Relaxed structures from a DFT study of an O vacancy holding one H in amorphous In-Ga-Zn oxide (In:Ga:Zn = 2:1:3)

They can include metastable forms and reference structures, such as a clean host or a free molecule. Learned potentials proposed many of the starting structures, and made any amorphous part.

A periodic cell (Ga12HIn24O89Zn36, charge +1), relaxed in r2SCAN:
162
Lattice="12.5601 0 0 0 12.5601 0 0 0 12.5601" pbc="T T T"
O 3.112 0.57 0.176
O 12.529 1.396 0.19
O 5.565 2.251 0.422
In 8.605 2.654 0.355
Zn 10.738 5.108 0.436
Zn 2.888 8.257 0.375
In 9.174 9.738 0.435
O 0.939 11.044 0.364
O 8.825 4.894 0.517
Ga 6.046 0.495 0.705
In 3.498 2.608 1.027
O 7.796 0.742 1.054
Zn 12.296 7.863 1.075
O 10.255 11.653 1.092
O 7.087 9.936 1.188
In 3.121 11.266 1.332
O 10.262 1.754 1.354
O 1.372 3.282 1.405
O 6.679 6.528 1.396
O 3.669 4.89 1.464
O 11.91 6.017 1.583
In 1.573 5.418 1.744
O 1.678 7.571 1.721
Zn 12.129 11.164 1.802
O 5.188 11.918 1.853
Ga 9.128 0.244 2.216
In 12.344 2.118 2.235
Ga 7.736 5.174 2.224
Zn 7.389 8.164 2.232
Zn 4.982 5.962 2.35
O 9.291 8.761 2.271
O 7.934 3.298 2.352
O 12.228 9.298 2.462
O 3.382 9.668 2.748
Ga 6.405 10.838 2.867
H 2.654 12.397 2.853
O 12.326 0.131 2.959
O 4.32 2.225 2.971
Zn 10.912 5.673 3.236
O 8.975 6.084 3.192
Zn 6.143 3.003 3.264
O 8.05 11.604 3.344
O 11.377 3.717 3.387
Ga 10.687 8.854 3.437
In 1.556 9.023 3.476
O 6.208 4.943 3.586
Zn 4.114 0.382 3.686
Zn 9.465 3.062 3.706
O 6.47 9.154 3.744
O 9.487 1.086 3.865
Zn 2.975 3.289 3.949
O 1.76 4.881 3.871
O 4.261 6.872 3.978
O 1.288 2.145 4.056
Zn 4.546 8.838 4.098
O 11.082 7.294 4.324
Zn 10.862 12.363 4.263
O 5.549 11.872 4.403
O 10.604 10.41 4.464
In 1.225 0.091 4.628
O 1.078 10.608 4.697
Zn 2.577 6.303 4.835
Zn 8.711 10.276 4.753
O 7.019 2.415 4.899
In 7.354 0.336 5.114
In 0.262 3.704 5.052
In 8.666 6.415 5.199
O 9.305 4.29 5.319
O 1.655 7.915 5.3
In 5.262 5.573 5.428
O 4.137 3.64 5.531
O 3.114 0.382 5.572
O 8.75 8.521 5.67
Zn 12.358 7.418 5.77
Zn 12.155 10.445 5.942
O 11.965 12.436 5.859
O 4.627 9.337 6.049
O 12.411 5.523 6.215
O 6.791 6.743 6.185
O 7.58 11.02 6.176
Zn 4.758 11.737 6.221
Zn 8.386 2.835 6.275
In 6.717 8.938 6.299
Zn 5.685 2.754 6.359
Zn 3.056 2.156 6.504
O 11.527 2.75 6.454
O 8.814 0.952 6.615
O 5.832 0.918 6.746
Zn 10.7 1.025 6.742
O 3.445 6.257 6.748
O 1.526 3.372 6.857
O 11.659 8.842 6.925
In 10.621 4.547 7.083
O 9.433 6.291 7.238
In 3.013 8.431 7.184
Zn 9.838 8.261 7.307
O 5.973 4.449 7.478
In 1.39 5.324 7.726
O 1.792 10.087 7.686
Zn 8.3 11.89 7.755
O 8.775 3.597 8.052
Zn 4.303 4.975 8.151
O 4.612 11.575 8.208
In 2.459 12 8.248
O 3.051 1.469 8.27
In 0.289 2.327 8.31
In 7.754 5.475 8.337
O 7.096 9.356 8.323
O 0.484 0.175 8.373
Zn 0.344 9.006 8.437
O 1.348 7.274 8.546
O 10.117 11.412 8.456
Zn 5.643 0.74 8.637
O 10.812 1.54 8.828
O 12.021 4.39 8.767
Zn 5.401 10.022 8.963
O 3.892 8.717 9.136
O 7.561 0.405 9.217
O 2.806 4.696 9.204
O 9.46 8.457 9.242
Ga 11.488 12.413 9.26
In 8.873 2.077 9.535
O 6.75 6.754 9.7
Ga 10.081 10.118 9.731
Zn 3.068 2.721 9.771
O 11.906 9.812 9.854
Ga 7.636 8.489 9.952
O 4.986 1.851 10.127
O 9.199 5.482 10.107
Ga 10.991 4.988 10.197
O 1.122 2.103 10.281
Zn 4.958 7.514 10.315
O 2.69 11.733 10.377
In 1.42 6.821 10.622
Zn 3.007 9.777 10.566
O 11.808 6.577 10.681
O 6.058 9.169 10.723
O 7.68 3.044 11.04
Zn 10.26 7.587 10.954
Zn 7.895 12.236 11.017
Zn 4.246 0.233 11.057
O 8.882 10.555 11.063
O 11.799 12.043 11.071
Ga 5.836 3.029 11.282
O 9.389 1.043 11.373
O 1.449 8.806 11.368
O 5.688 4.848 11.481
O 3.527 7.018 11.489
In 1.278 0.27 11.563
O 11.271 3.862 11.649
In 7.576 5.853 11.63
Ga 12.559 9.984 11.601
O 3.152 3.317 11.665
O 8.468 7.855 11.686
O 5.999 12.068 11.676
In 0.811 3.412 11.863
Zn 3.758 5.165 11.994
O 1.391 5.412 12.129
Ga 10.845 0.574 12.416
O 11.191 8.947 12.392
O 3.832 9.901 12.441
Zn 5.793 10.107 12.352

A periodic cell (Ga12HIn24O89Zn36, charge +1), relaxed in HSE06:
162
Lattice="12.5601 0 0 0 12.5601 0 0 0 12.5601" pbc="T T T"
O 3.104 0.566 0.187
O 12.534 1.393 0.196
O 5.548 2.236 0.423
In 8.613 2.664 0.36
Zn 10.751 5.103 0.425
Zn 2.883 8.249 0.377
In 9.185 9.76 0.445
O 0.94 11.044 0.354
O 8.831 4.9 0.513
Ga 6.057 0.493 0.705
In 3.493 2.608 1.024
O 7.799 0.764 1.059
Zn 12.3 7.863 1.091
O 10.258 11.672 1.099
O 7.106 9.957 1.178
O 10.269 1.776 1.336
In 3.138 11.263 1.335
O 1.367 3.28 1.404
O 6.69 6.533 1.41
O 3.656 4.889 1.459
O 11.911 6.013 1.583
In 1.57 5.414 1.74
O 1.677 7.562 1.731
Zn 12.141 11.178 1.796
O 5.198 11.919 1.852
Ga 9.13 0.263 2.213
In 12.346 2.124 2.237
Ga 7.747 5.185 2.225
Zn 7.39 8.186 2.22
O 7.944 3.314 2.343
Zn 4.985 5.95 2.337
O 9.301 8.768 2.262
O 12.233 9.31 2.464
O 3.362 9.671 2.754
H 2.645 12.388 2.834
Ga 6.413 10.855 2.868
O 12.342 0.146 2.954
O 4.31 2.241 2.963
Zn 10.922 5.681 3.241
O 8.979 6.072 3.216
Zn 6.156 3 3.258
O 11.393 3.716 3.395
Ga 10.691 8.859 3.432
O 8.046 11.629 3.354
In 1.547 9.038 3.48
O 6.202 4.933 3.575
Zn 4.112 0.397 3.678
Zn 9.479 3.068 3.699
O 6.46 9.175 3.725
O 9.522 1.095 3.841
O 1.747 4.884 3.87
Zn 2.969 3.297 3.953
O 4.248 6.86 3.959
O 1.283 2.149 4.075
Zn 4.544 8.829 4.091
O 11.113 7.309 4.306
Zn 10.874 12.36 4.252
O 5.548 11.89 4.406
O 10.591 10.409 4.457
In 1.219 0.095 4.629
O 1.067 10.62 4.69
Zn 2.562 6.315 4.824
Zn 8.702 10.272 4.758
O 7.027 2.397 4.892
In 7.341 0.327 5.124
In 0.261 3.701 5.064
In 8.634 6.397 5.208
O 9.306 4.288 5.328
O 1.652 7.931 5.29
In 5.248 5.579 5.392
O 3.107 0.403 5.543
O 4.127 3.656 5.548
O 8.742 8.504 5.665
Zn 12.363 7.413 5.768
Zn 12.139 10.443 5.928
O 11.968 12.439 5.851
O 4.627 9.29 6.046
O 6.757 6.761 6.099
O 12.417 5.518 6.228
O 7.575 11.013 6.182
Zn 4.744 11.806 6.227
Zn 5.693 2.773 6.336
Zn 8.405 2.816 6.269
In 6.71 8.927 6.284
Zn 3.029 2.15 6.519
O 11.521 2.766 6.462
O 8.832 0.931 6.577
Zn 10.718 1.031 6.746
O 3.421 6.269 6.74
O 5.84 0.941 6.756
O 1.504 3.361 6.883
O 11.655 8.837 6.927
In 10.615 4.552 7.08
O 9.395 6.269 7.243
In 3.02 8.437 7.184
Zn 9.828 8.245 7.304
O 6.001 4.465 7.461
In 1.387 5.316 7.741
O 1.805 10.079 7.71
Zn 8.323 11.908 7.743
O 8.78 3.566 8.058
Zn 4.306 4.985 8.091
O 4.605 11.569 8.203
O 3.082 1.439 8.273
In 0.265 2.339 8.33
O 7.075 9.296 8.303
In 2.452 11.993 8.283
O 0.486 0.192 8.371
In 7.766 5.423 8.377
Zn 0.341 8.998 8.437
O 10.127 11.418 8.474
Zn 5.635 0.74 8.643
O 1.33 7.247 8.581
O 10.81 1.537 8.831
O 11.999 4.397 8.765
Zn 5.399 10.001 8.931
O 3.883 8.716 9.138
O 7.57 0.411 9.211
O 2.829 4.667 9.166
O 9.454 8.47 9.243
Ga 11.497 12.419 9.266
In 8.877 2.069 9.548
O 6.749 6.722 9.702
Ga 10.081 10.123 9.74
Zn 3.068 2.719 9.762
Ga 7.627 8.453 9.935
O 11.901 9.803 9.866
O 4.988 1.855 10.141
O 9.186 5.44 10.111
Ga 10.985 4.985 10.203
O 1.121 2.104 10.284
Zn 4.951 7.522 10.32
O 2.686 11.734 10.395
In 1.395 6.825 10.646
Zn 3.001 9.773 10.581
O 11.785 6.565 10.718
O 6.066 9.162 10.71
Zn 10.265 7.619 10.964
Zn 7.904 12.237 11.009
Zn 4.243 0.247 11.079
O 7.683 3.013 11.057
O 8.907 10.566 11.085
O 11.812 12.052 11.069
Ga 5.843 3.022 11.298
O 9.4 1.041 11.369
O 1.44 8.801 11.379
O 5.711 4.838 11.507
O 3.516 7.01 11.486
In 1.278 0.27 11.579
O 11.291 3.859 11.642
In 7.586 5.854 11.636
Ga 12.556 9.985 11.606
O 3.143 3.311 11.671
O 8.459 7.842 11.671
O 6.005 12.073 11.68
In 0.82 3.407 11.866
Zn 3.765 5.158 11.992
O 1.384 5.404 12.125
Zn 5.806 10.109 12.337
Ga 10.849 0.584 12.416
O 11.189 8.956 12.401
O 3.838 9.896 12.455

A periodic cell (Ga12HIn24O89Zn36, net moment 1 μB), relaxed in r2SCAN:
162
Lattice="12.5601 0 0 0 12.5601 0 0 0 12.5601" pbc="T T T"
O 3.095 0.616 0.17
O 0.038 1.424 0.171
In 8.816 2.752 0.286
Zn 10.933 5.351 0.294
O 0.888 11.142 0.315
In 9.19 9.775 0.436
O 5.586 2.295 0.486
O 9.015 4.95 0.46
Ga 6.101 0.535 0.699
Zn 3.5 8.141 0.683
O 7.86 0.809 0.979
In 3.515 2.673 1.041
Zn 12.435 7.971 1.009
O 10.286 11.685 1.082
O 6.857 6.452 1.204
O 7.104 10.035 1.153
In 2.922 11.305 1.207
O 10.353 1.752 1.354
O 1.403 3.315 1.458
O 3.714 4.938 1.481
O 12.045 6.128 1.621
O 1.815 7.671 1.711
In 1.641 5.477 1.807
Zn 12.135 11.179 1.814
O 5.189 11.943 1.827
Zn 7.136 8.214 2.043
Ga 7.878 5.197 2.145
O 4.831 8.173 2.097
Ga 9.158 0.319 2.182
In 12.398 2.125 2.248
O 9.249 8.764 2.248
O 8.066 3.313 2.288
Zn 5.017 6.14 2.306
O 12.246 9.309 2.452
Ga 6.435 10.861 2.84
H 2.739 12.316 2.943
O 12.396 0.145 2.981
O 4.362 2.267 2.977
Zn 6.245 3.033 3.12
Zn 11.011 5.677 3.197
O 9.092 6.037 3.184
O 8.036 11.716 3.3
Zn 4.248 0.376 3.41
O 11.461 3.723 3.415
O 6.307 4.975 3.432
Ga 10.68 8.838 3.374
In 1.655 9.072 3.399
Zn 9.541 3.107 3.7
O 9.548 1.123 3.85
O 6.704 9.25 3.822
O 1.786 4.88 3.918
Zn 3.021 3.308 3.98
Zn 4.814 8.519 4.041
O 1.374 2.132 4.141
Zn 10.877 12.345 4.234
O 4.333 6.625 4.25
O 11.062 7.305 4.343
O 10.571 10.405 4.405
O 5.514 11.906 4.379
Zn 8.638 10.214 4.626
In 1.258 0.094 4.702
O 1.112 10.604 4.652
O 6.984 2.444 4.846
Zn 2.611 6.232 5
In 7.386 0.36 5.072
In 0.319 3.707 5.103
In 8.819 6.488 5.167
O 1.689 7.931 5.199
O 9.321 4.302 5.319
In 5.536 5.394 5.373
O 4.103 3.627 5.605
Zn 12.422 7.408 5.723
O 8.805 8.556 5.725
O 4.685 9.217 5.922
Zn 12.141 10.403 5.871
O 11.957 12.393 5.859
O 2.932 0.247 5.974
O 7.585 11.04 6.125
Zn 8.359 2.874 6.245
O 12.452 5.526 6.248
O 6.924 6.709 6.207
Zn 4.776 11.799 6.186
Zn 5.642 2.682 6.322
In 6.776 8.953 6.328
O 11.535 2.746 6.457
O 8.802 1.001 6.585
Zn 3.014 2.161 6.623
O 5.899 0.888 6.74
Zn 10.687 1.014 6.708
O 3.198 6.313 6.929
O 11.728 8.828 6.901
O 1.512 3.365 6.981
In 10.632 4.553 7.074
In 3.054 8.488 7.111
O 9.51 6.313 7.238
Zn 9.921 8.269 7.317
O 5.979 4.452 7.401
O 1.8 10.068 7.666
Zn 8.21 11.946 7.721
In 1.373 5.359 7.861
O 8.768 3.622 8.034
Zn 4.285 5.01 8.05
O 4.641 11.535 8.147
In 2.507 12.027 8.141
In 7.766 5.534 8.284
O 7.101 9.402 8.348
O 0.543 0.207 8.398
O 3.337 1.474 8.372
In 0.199 2.355 8.358
O 10.043 11.442 8.379
Zn 0.37 9.006 8.472
Zn 5.511 0.799 8.631
O 10.807 1.478 8.795
O 11.949 4.418 8.813
O 1.085 7.206 8.789
Zn 5.377 10.027 8.995
O 3.865 8.707 9.114
O 7.522 0.448 9.213
O 2.889 4.697 9.239
O 9.459 8.454 9.24
Ga 11.513 12.316 9.177
In 8.87 2.077 9.492
O 6.726 6.772 9.674
O 11.831 9.988 9.727
Ga 9.976 10.161 9.662
Zn 3.133 2.78 9.797
Ga 7.597 8.492 9.959
O 9.151 5.519 10.076
O 5.058 1.882 10.231
Ga 10.9 4.949 10.241
O 1.15 2.181 10.251
Zn 4.924 7.498 10.279
O 2.734 11.764 10.331
Zn 2.977 9.77 10.593
O 6.012 9.178 10.733
In 1.383 6.917 10.815
O 7.749 3.083 11.044
Zn 10.227 7.652 10.959
O 11.83 12.091 11.034
Zn 7.911 12.306 11.018
Zn 4.261 0.261 11.066
O 11.655 6.455 11.095
O 8.881 10.619 11.063
O 1.33 8.946 11.228
O 9.457 1.091 11.349
Ga 5.923 3.057 11.341
In 1.304 0.345 11.441
O 5.702 4.864 11.476
O 3.541 7.072 11.549
Ga 12.483 10.124 11.507
O 3.114 3.347 11.696
O 11.256 3.797 11.67
In 7.589 5.89 11.67
O 8.432 7.93 11.663
O 6.018 12.105 11.682
In 0.817 3.43 11.898
Zn 3.78 5.185 11.986
O 1.409 5.426 12.197
O 11.201 9.024 12.347
Zn 5.768 10.168 12.344
Ga 10.907 0.598 12.396
O 3.812 9.965 12.444

A periodic cell (Ga12HIn24O89Zn36, net moment 1 μB), relaxed in HSE06:
162
Lattice="12.5601 0 0 0 12.5601 0 0 0 12.5601" pbc="T T T"
O 3.081 0.617 0.17
O 0.038 1.416 0.17
In 8.822 2.755 0.286
Zn 10.947 5.351 0.284
O 0.889 11.144 0.312
O 5.57 2.28 0.479
O 9.024 4.94 0.451
In 9.195 9.785 0.452
Ga 6.114 0.534 0.692
Zn 3.494 8.144 0.696
O 7.866 0.822 0.975
In 3.51 2.674 1.036
Zn 12.439 7.963 1.029
O 7.11 10.05 1.147
O 10.289 11.701 1.091
O 6.878 6.439 1.196
In 2.913 11.311 1.193
O 10.359 1.768 1.335
O 1.4 3.303 1.457
O 3.701 4.928 1.476
O 12.052 6.118 1.627
O 1.819 7.662 1.734
In 1.639 5.467 1.806
Zn 12.141 11.189 1.814
O 5.207 11.951 1.826
Zn 7.081 8.226 2.012
Ga 7.896 5.197 2.138
O 4.858 8.137 2.087
Ga 9.16 0.339 2.178
In 12.394 2.126 2.243
O 9.25 8.776 2.248
O 8.075 3.319 2.279
Zn 5.019 6.114 2.298
O 12.243 9.315 2.455
Ga 6.446 10.878 2.839
H 2.733 12.285 2.917
O 12.413 0.16 2.977
O 4.354 2.276 2.965
Zn 6.259 3.027 3.115
Zn 11.022 5.677 3.204
O 9.1 6.016 3.199
O 8.028 11.748 3.31
Zn 4.258 0.381 3.38
O 11.481 3.716 3.42
O 6.31 4.964 3.417
Ga 10.676 8.841 3.372
In 1.634 9.08 3.4
Zn 9.556 3.113 3.693
O 9.585 1.133 3.825
O 6.696 9.274 3.812
O 1.776 4.88 3.917
Zn 3.019 3.312 3.988
Zn 4.835 8.486 4.042
O 1.382 2.131 4.176
O 4.329 6.598 4.247
Zn 10.888 12.343 4.223
O 11.065 7.313 4.336
O 10.563 10.406 4.397
O 5.505 11.924 4.387
Zn 8.632 10.218 4.624
O 1.107 10.617 4.641
In 1.245 0.098 4.713
O 6.987 2.429 4.842
Zn 2.602 6.245 4.993
In 7.362 0.349 5.088
In 0.322 3.707 5.112
In 8.814 6.489 5.166
O 1.681 7.944 5.179
O 9.329 4.301 5.325
In 5.558 5.392 5.342
O 4.094 3.634 5.624
Zn 12.421 7.406 5.718
O 8.808 8.552 5.72
O 4.696 9.171 5.927
Zn 12.13 10.401 5.858
O 11.953 12.395 5.853
O 2.901 0.245 5.994
O 6.917 6.732 6.124
O 7.588 11.037 6.131
Zn 8.376 2.861 6.235
Zn 4.746 11.859 6.192
Zn 5.645 2.697 6.306
O 12.45 5.524 6.255
In 6.782 8.946 6.314
O 11.535 2.764 6.464
O 8.816 0.985 6.55
Zn 2.984 2.16 6.641
Zn 10.702 1.032 6.703
O 5.898 0.909 6.75
O 3.151 6.342 6.934
O 11.726 8.824 6.901
O 1.492 3.374 7.001
In 10.627 4.559 7.071
In 3.069 8.505 7.11
O 9.48 6.299 7.241
Zn 9.914 8.263 7.32
O 5.992 4.487 7.368
O 1.812 10.06 7.686
Zn 8.248 11.957 7.712
In 1.361 5.365 7.873
O 8.758 3.602 8.035
Zn 4.268 5.023 7.982
O 4.628 11.538 8.15
In 2.496 12.03 8.159
In 7.774 5.503 8.309
O 7.082 9.356 8.329
O 0.534 0.227 8.398
O 3.33 1.464 8.38
In 0.191 2.373 8.372
O 10.065 11.444 8.414
Zn 0.368 8.992 8.47
Zn 5.513 0.793 8.637
O 10.801 1.499 8.793
O 11.927 4.424 8.809
O 1.052 7.179 8.833
Zn 5.377 10.012 8.967
O 3.857 8.711 9.121
O 7.542 0.45 9.205
O 2.901 4.687 9.203
O 9.451 8.473 9.243
Ga 11.509 12.356 9.189
In 8.869 2.079 9.501
O 6.728 6.752 9.668
Ga 9.996 10.164 9.692
Zn 3.129 2.79 9.793
O 11.834 9.933 9.765
Ga 7.593 8.468 9.944
O 9.137 5.481 10.079
O 5.056 1.886 10.231
Ga 10.897 4.952 10.246
O 1.141 2.184 10.258
Zn 4.923 7.511 10.286
O 2.719 11.767 10.342
Zn 2.966 9.769 10.607
O 6.022 9.177 10.722
In 1.388 6.913 10.838
Zn 10.231 7.679 10.967
O 11.837 12.088 11.025
Zn 7.925 12.307 11.011
Zn 4.251 0.276 11.078
O 7.75 3.046 11.057
O 11.629 6.453 11.111
O 8.905 10.625 11.09
O 9.473 1.089 11.34
Ga 5.927 3.047 11.346
O 1.338 8.926 11.278
In 1.296 0.348 11.441
O 5.729 4.852 11.486
Ga 12.49 10.106 11.523
O 3.543 7.061 11.555
O 8.425 7.919 11.65
O 3.108 3.35 11.7
O 11.279 3.8 11.661
In 7.601 5.891 11.676
O 6.02 12.115 11.676
In 0.822 3.427 11.903
Zn 3.804 5.179 11.991
O 1.391 5.422 12.203
Zn 5.778 10.182 12.325
Ga 10.909 0.599 12.394
O 11.198 9.027 12.369
O 3.817 9.969 12.462

A periodic cell (Ga12HIn24O89Zn36, charge -1), relaxed in r2SCAN:
162
Lattice="12.5601 0 0 0 12.5601 0 0 0 12.5601" pbc="T T T"
O 3.08 0.517 0.247
O 0.032 1.409 0.178
In 8.826 2.747 0.284
Zn 10.945 5.35 0.284
O 0.844 11.114 0.269
O 9.029 4.937 0.448
O 5.579 2.269 0.496
In 9.19 9.752 0.454
Ga 6.104 0.513 0.718
Zn 3.497 8.117 0.657
O 7.863 0.807 0.985
Zn 12.489 7.967 1.045
In 3.501 2.61 1.059
O 7.1 10.029 1.149
O 10.283 11.681 1.079
O 6.869 6.421 1.168
In 2.885 11.126 1.304
O 10.354 1.745 1.357
O 1.402 3.297 1.463
O 3.719 4.895 1.469
O 12.05 6.114 1.617
O 1.835 7.622 1.669
In 1.653 5.468 1.791
Zn 12.139 11.178 1.8
O 5.195 11.937 1.857
O 4.874 8.114 2.05
Zn 7.035 8.207 1.997
Ga 7.895 5.197 2.13
Ga 9.165 0.315 2.183
In 12.396 2.122 2.26
O 8.069 3.314 2.285
Zn 5.013 6.097 2.288
O 9.257 8.799 2.291
O 12.29 9.323 2.466
Ga 6.435 10.869 2.853
O 12.396 0.142 2.969
O 4.391 2.301 2.989
H 2.695 0.03 3.107
Zn 6.251 3.044 3.118
Zn 11.022 5.687 3.193
O 9.104 6.037 3.17
In 1.784 9.253 3.348
O 8.044 11.71 3.298
Zn 4.241 0.383 3.409
O 11.453 3.727 3.414
O 6.326 4.989 3.431
Ga 10.722 8.857 3.374
Zn 9.54 3.114 3.701
O 6.673 9.254 3.817
O 9.541 1.126 3.855
O 1.787 4.888 3.911
Zn 3.017 3.307 3.981
Zn 4.789 8.51 4.003
O 1.353 2.161 4.167
O 4.33 6.615 4.226
Zn 10.895 12.355 4.231
O 11.063 7.312 4.345
O 10.587 10.418 4.414
O 5.532 11.948 4.402
Zn 8.657 10.212 4.6
In 1.3 0.101 4.684
O 1.098 10.631 4.737
O 6.984 2.456 4.851
Zn 2.593 6.273 4.962
In 7.403 0.37 5.074
In 0.314 3.736 5.103
In 8.822 6.505 5.147
O 1.726 7.994 5.141
O 9.318 4.319 5.316
In 5.529 5.402 5.366
O 4.097 3.634 5.614
Zn 12.468 7.46 5.675
O 8.803 8.566 5.713
O 4.68 9.201 5.895
Zn 12.131 10.444 5.903
O 11.949 12.441 5.858
O 2.918 0.258 6.044
O 7.615 11.049 6.118
Zn 8.352 2.894 6.244
O 12.458 5.565 6.237
O 6.925 6.715 6.187
Zn 4.766 11.863 6.196
Zn 5.635 2.689 6.323
In 6.768 8.97 6.294
O 11.528 2.784 6.459
O 8.8 1.022 6.597
Zn 3.005 2.178 6.64
Zn 10.685 1.051 6.689
O 5.917 0.909 6.771
O 3.182 6.321 6.909
O 11.733 8.835 6.899
O 1.505 3.382 6.987
In 10.633 4.585 7.07
In 3.05 8.507 7.082
O 9.501 6.331 7.231
Zn 9.924 8.285 7.308
O 5.969 4.468 7.396
O 1.808 10.065 7.716
Zn 8.222 11.954 7.72
In 1.373 5.371 7.851
O 8.755 3.634 8.029
Zn 4.269 5.016 8.039
O 4.64 11.536 8.148
In 2.496 12.042 8.151
In 7.757 5.544 8.265
O 7.095 9.382 8.322
O 0.524 0.222 8.379
O 3.346 1.494 8.385
In 0.199 2.371 8.361
O 10.055 11.447 8.395
Zn 0.367 8.994 8.478
Zn 5.501 0.793 8.657
O 10.791 1.52 8.789
O 11.947 4.429 8.808
O 1.075 7.195 8.797
Zn 5.378 10.017 8.977
O 3.875 8.691 9.091
O 7.531 0.439 9.221
O 2.886 4.691 9.24
O 9.454 8.463 9.236
Ga 11.495 12.372 9.178
In 8.853 2.088 9.49
O 6.727 6.761 9.668
Ga 9.985 10.167 9.681
Zn 3.124 2.767 9.815
O 11.819 9.918 9.763
Ga 7.603 8.481 9.943
O 9.146 5.505 10.063
Ga 10.895 4.941 10.24
O 5.052 1.833 10.269
O 1.14 2.15 10.257
Zn 4.924 7.493 10.27
O 2.728 11.761 10.328
Zn 2.976 9.759 10.568
O 6.027 9.171 10.713
In 1.395 6.888 10.816
O 7.741 3.079 11.05
Zn 10.239 7.661 10.964
O 11.807 12.1 11.007
Zn 7.915 12.302 11.03
Zn 4.245 0.22 11.131
O 11.65 6.44 11.094
O 8.891 10.617 11.083
O 1.346 8.913 11.227
O 9.452 1.095 11.35
Ga 5.914 3.029 11.354
In 1.306 0.298 11.485
O 5.697 4.837 11.459
O 3.55 7.025 11.527
Ga 12.482 10.069 11.515
O 3.111 3.293 11.712
O 11.246 3.78 11.662
In 7.591 5.868 11.652
O 8.435 7.917 11.655
O 6.029 12.088 11.699
In 0.805 3.394 11.901
Zn 3.777 5.142 11.983
O 1.409 5.38 12.176
Zn 5.765 10.152 12.332
Ga 10.904 0.583 12.389
O 11.201 8.985 12.378
O 3.826 9.927 12.393

A periodic cell (Ga12HIn24O89Zn36, charge -1), relaxed in HSE06:
162
Lattice="12.5601 0 0 0 12.5601 0 0 0 12.5601" pbc="T T T"
O 0.034 1.406 0.178
O 3.067 0.506 0.258
In 8.827 2.748 0.284
Zn 10.953 5.346 0.275
O 0.839 11.115 0.258
O 9.03 4.928 0.441
O 5.562 2.25 0.496
In 9.196 9.769 0.465
Ga 6.113 0.508 0.718
Zn 3.489 8.116 0.664
O 7.866 0.818 0.987
In 3.493 2.606 1.058
Zn 12.483 7.956 1.062
O 7.107 10.039 1.145
O 10.284 11.698 1.085
O 6.887 6.419 1.168
O 10.36 1.761 1.339
In 2.871 11.11 1.295
O 1.399 3.287 1.464
O 3.705 4.891 1.467
O 12.051 6.102 1.621
O 1.831 7.61 1.677
In 1.649 5.46 1.789
Zn 12.143 11.19 1.795
O 5.213 11.941 1.865
Zn 7.016 8.217 1.979
Ga 7.907 5.197 2.126
O 4.877 8.092 2.051
Ga 9.168 0.333 2.181
In 12.392 2.125 2.256
O 8.079 3.318 2.277
Zn 5.014 6.081 2.28
O 9.267 8.805 2.279
O 12.281 9.33 2.463
Ga 6.449 10.88 2.854
O 12.413 0.159 2.961
O 4.381 2.311 2.981
H 2.684 0.04 3.116
Zn 6.261 3.033 3.109
Zn 11.028 5.688 3.199
O 9.107 6.02 3.185
In 1.759 9.268 3.331
O 8.039 11.738 3.312
Zn 4.248 0.387 3.393
O 11.471 3.721 3.419
O 6.326 4.973 3.409
Ga 10.717 8.863 3.373
Zn 9.554 3.118 3.695
O 9.578 1.133 3.831
O 6.671 9.271 3.809
O 1.777 4.891 3.909
Zn 3.015 3.315 3.99
Zn 4.816 8.474 4.01
O 1.36 2.164 4.202
O 4.333 6.585 4.228
Zn 10.915 12.357 4.223
O 11.065 7.321 4.338
O 10.584 10.422 4.406
O 5.527 11.964 4.415
Zn 8.66 10.228 4.617
In 1.303 0.104 4.682
O 1.095 10.642 4.72
O 6.987 2.442 4.848
Zn 2.589 6.287 4.953
In 7.379 0.361 5.089
In 0.316 3.736 5.113
In 8.825 6.509 5.149
O 1.723 8.011 5.1
O 9.325 4.319 5.322
In 5.564 5.395 5.331
O 4.087 3.641 5.638
Zn 12.474 7.46 5.663
O 8.813 8.565 5.713
O 4.694 9.158 5.9
Zn 12.132 10.445 5.893
O 11.955 12.443 5.852
O 2.892 0.255 6.064
O 6.925 6.738 6.102
O 7.612 11.046 6.128
Zn 8.37 2.88 6.236
O 12.455 5.564 6.241
Zn 4.744 11.917 6.207
Zn 5.638 2.701 6.308
In 6.778 8.959 6.281
O 11.527 2.801 6.465
O 8.816 1.005 6.559
Zn 10.704 1.063 6.686
Zn 2.972 2.177 6.657
O 5.922 0.93 6.784
O 3.125 6.354 6.911
O 11.739 8.831 6.897
O 1.483 3.39 7.01
In 10.63 4.59 7.066
In 3.063 8.524 7.077
O 9.473 6.315 7.238
Zn 9.926 8.276 7.312
O 5.985 4.505 7.358
O 1.816 10.058 7.725
Zn 8.254 11.972 7.712
In 1.358 5.377 7.864
O 8.746 3.612 8.031
Zn 4.247 5.026 7.957
O 4.629 11.538 8.154
In 2.487 12.046 8.165
In 7.767 5.509 8.294
O 7.077 9.331 8.304
O 0.519 0.242 8.379
O 3.346 1.486 8.392
In 0.188 2.386 8.378
O 10.07 11.451 8.42
Zn 0.369 8.98 8.48
Zn 5.494 0.791 8.664
O 10.786 1.531 8.788
O 11.923 4.433 8.804
O 1.036 7.166 8.842
Zn 5.38 10.001 8.948
O 3.867 8.694 9.093
O 7.546 0.445 9.217
O 2.901 4.681 9.2
O 9.451 8.482 9.239
Ga 11.496 12.396 9.187
In 8.854 2.088 9.501
O 6.727 6.738 9.664
Ga 9.997 10.173 9.702
Zn 3.12 2.777 9.811
O 11.822 9.895 9.784
Ga 7.598 8.454 9.927
O 9.13 5.466 10.069
Ga 10.89 4.942 10.244
O 5.047 1.835 10.277
O 1.135 2.154 10.264
Zn 4.92 7.504 10.271
O 2.713 11.766 10.335
Zn 2.967 9.761 10.577
O 6.036 9.167 10.7
In 1.399 6.883 10.838
Zn 10.241 7.685 10.974
O 11.811 12.108 11.002
Zn 7.924 12.304 11.025
Zn 4.234 0.23 11.15
O 7.738 3.042 11.062
O 11.622 6.436 11.109
O 8.912 10.625 11.105
O 9.462 1.098 11.346
O 1.348 8.897 11.252
Ga 5.916 3.018 11.366
In 1.299 0.299 11.49
O 5.723 4.824 11.482
O 3.549 7.012 11.528
Ga 12.486 10.053 11.524
O 8.426 7.905 11.64
O 3.106 3.292 11.72
O 11.266 3.782 11.653
In 7.599 5.872 11.662
O 6.031 12.094 11.699
In 0.809 3.39 11.906
Zn 3.798 5.135 11.991
O 1.39 5.374 12.18
Zn 5.775 10.158 12.315
Ga 10.906 0.59 12.385
O 11.195 8.989 12.387
O 3.832 9.926 12.398
